Relaxed surfaces of Bi4GeSe7 (P-3m1)

Miller indices refer to the conventional cell with roughly a = 4.1 Å, c = 23.7 Å. A slab's termination, or an adsorbate's site, needn't be the most stable one. Unless it was free, the lattice is the bulk crystal's, which may come from another functional.

A (0001) slab (4 Bi, 1 Ge and 7 Se atoms), relaxed in r2SCAN with the first 6 atoms held:
12
Lattice="4.134 0 0 -2.067 3.5802 0 0 0 34.8037" pbc="T T F"
Ge 0 0 12.328
Se 2.067 1.193 13.888
Bi 0 2.387 15.867
Se 0 0 17.427
Se 2.067 1.193 20.54
Bi 0 2.387 22.102
Se 0 0 7.237
Bi 2.067 1.193 8.791
Se 0 2.387 10.77
Se 0 0 24.053
Bi 2.067 1.193 26.008
Se 0 2.387 27.567

A (0001) slab (8 Bi, 2 Ge and 14 Se atoms), relaxed in r2SCAN:
24
Lattice="4.134 0 0 0 7.1603 0 0 0 37.9167" pbc="T T F"
Ge 0 7.02 7.565
Se 2.067 1.074 8.712
Se 0 4.896 8.785
Bi 2.067 5.912 10.652
Bi 0 2.312 10.856
Se 0 0.012 12.291
Se 2.067 3.533 12.31
Se 2.067 1.192 15.443
Se 0 4.773 15.442
Bi 0 2.385 17.004
Bi 2.067 5.968 17.006
Se 2.067 3.582 18.959
Se 0 7.159 18.957
Bi 2.067 1.196 20.913
Bi 0 4.773 20.911
Se 0 2.388 22.473
Se 2.067 5.968 22.474
Se 0 0.047 25.607
Se 2.067 3.568 25.626
Bi 2.067 1.268 27.06
Bi 0 4.828 27.265
Se 2.067 5.844 29.132
Se 0 2.506 29.205
Ge 2.067 3.721 30.351

A (10-14) slab (16 Bi, 4 Ge and 28 Se atoms), relaxed in r2SCAN with the first 24 atoms held:
48
Lattice="4.134 0 0 0 27.4827 0 0 0 24.4252" pbc="T T F"
Se 2.067 2.486 10.286
Bi 0 0.533 10.492
Se 0 14.256 10.48
Se 2.067 25.705 10.479
Bi 2.067 7.72 10.685
Se 0 10.01 10.685
Bi 2.067 12.301 10.685
Ge 0 23.752 10.685
Se 0 5.765 10.889
Bi 0 19.487 10.878
Se 2.067 21.799 10.891
Se 2.067 17.535 11.084
Se 0 0.62 13.341
Se 2.067 12.39 13.536
Se 0 23.839 13.535
Bi 2.067 26.15 13.547
Bi 0 5.854 13.74
Se 2.067 8.145 13.74
Bi 0 10.435 13.741
Ge 2.067 21.886 13.74
Se 2.067 3.899 13.945
Bi 2.067 17.622 13.934
Se 0 19.933 13.946
Se 0 15.669 14.139
Se 0 4.422 7.349
Bi 2.067 2.669 7.511
Se 2.067 16.238 7.547
Se 0 0.007 7.572
Se 2.067 11.892 7.704
Bi 0 14.477 7.697
Bi 0 9.86 7.896
Ge 2.067 25.847 7.858
Se 2.067 7.753 7.981
Se 0 19.47 8.14
Bi 2.067 21.508 8.11
Se 0 23.601 8.134
Se 2.067 22.037 16.291
Bi 0 24.13 16.315
Se 2.067 26.168 16.286
Se 0 10.402 16.444
Bi 2.067 8.295 16.529
Ge 0 19.79 16.567
Bi 2.067 3.678 16.728
Se 0 6.263 16.721
Se 0 1.917 16.878
Bi 0 15.486 16.914
Se 2.067 18.148 16.854
Se 2.067 13.733 17.077

A (10-13) slab (16 Bi, 4 Ge and 28 Se atoms), relaxed in r2SCAN with the first 18 atoms held:
48
Lattice="4.134 0 0 2.067 25.7988 0 0 0 27.6916" pbc="T T F"
Ge 2.067 22.818 11.618
Se 4.134 20.903 12.054
Bi 2.067 18.607 12.315
Se 2.067 13.364 12.539
Se 4.134 16.692 12.75
Bi 4.134 11.448 12.974
Se 2.067 9.173 13.245
Bi 4.134 6.899 13.516
Se 4.134 1.655 13.74
Se 2.067 4.982 13.951
Bi 4.134 25.539 14.176
Se 2.067 23.242 14.437
Ge 4.134 21.327 14.873
Se 2.067 19.412 15.309
Bi 4.134 17.116 15.57
Se 4.134 11.874 15.795
Se 2.067 15.201 16.006
Bi 2.067 9.957 16.229
Se 4.134 4.828 7.342
Bi 2.067 3.108 7.718
Se 4.134 0.446 8.056
Ge 4.134 24.622 8.529
Se 2.067 22.388 9.101
Bi 4.134 20.305 9.321
Se 4.134 14.989 9.393
Se 2.067 18.284 9.595
Bi 2.067 13.258 9.749
Se 4.134 10.689 10.071
Se 2.067 3.257 10.486
Bi 2.067 8.694 10.495
Se 4.134 6.61 10.847
Bi 4.134 1.331 10.861
Se 4.134 24.788 11.111
Se 4.134 7.62 16.66
Se 2.067 0.085 16.874
Bi 2.067 5.262 16.916
Bi 2.067 23.859 17.165
Se 4.134 3.339 17.26
Se 4.134 21.782 17.39
Ge 2.067 19.58 17.929
Se 4.134 17.982 18.405
Bi 2.067 15.345 18.782
Se 2.067 10.183 18.945
Se 4.134 13.622 19.148
Bi 4.134 8.123 19.339
Se 2.067 6.055 19.743
Bi 4.134 3.448 20.041
Se 2.067 1.715 20.389
